Relaxed point defects in In4Lu15TiN20 (R3m)

Each is one defect in a periodic cell, named by the atoms that it adds and removes. Nearby atoms may have rearranged, and its site needn't be the most stable one. Unless it was free, the lattice is the bulk crystal's, which may come from another functional.

One interstitial H atom (HIn4Lu15N20Ti), relaxed in r2SCAN with the lattice free:
41
Lattice="3.3469 5.797 0 0 -11.5941 0 0 27.0528 -13.4841" pbc="T T T"
N 0.002 23.193 -12.182
N 0.002 17.423 -12.094
N 1.653 20.281 -12.094
N 1.699 26.078 -12.094
Lu 0.002 13.527 -10.846
Lu 1.679 16.432 -10.846
Lu 0.002 19.328 -10.841
Lu 1.672 22.229 -10.846
N 0.002 15.464 -9.479
N 0.002 9.924 -9.411
N 1.453 12.437 -9.411
N 1.898 18.234 -9.411
H 0.002 7.734 -8.859
Ti 0.002 11.599 -8.346
Lu 0.002 5.818 -8.106
Lu 1.662 8.692 -8.106
Lu 1.69 14.489 -8.106
N 1.677 10.632 -6.774
N 0.002 13.533 -6.774
N 1.674 16.429 -6.774
N 0.002 7.734 -6.625
Lu 0.002 3.87 -5.412
Lu 1.692 6.759 -5.431
Lu 0.002 9.685 -5.431
Lu 1.659 12.556 -5.431
N 0.002 0.005 -4.016
N 1.666 2.909 -4.01
N 0.002 5.791 -4.01
N 1.685 8.706 -4.01
Lu 0.002 -3.86 -2.693
Lu 1.677 -0.962 -2.679
Lu 0.002 1.938 -2.679
Lu 1.675 4.835 -2.679
N 0.002 -7.725 -1.311
N 1.682 -4.83 -1.324
N 0.002 -1.92 -1.324
N 1.669 0.967 -1.324
In 0.002 -5.788 -0.022
In 1.672 -2.896 -0.022
In 0.002 0.005 -0.02
In 1.68 2.901 -0.022
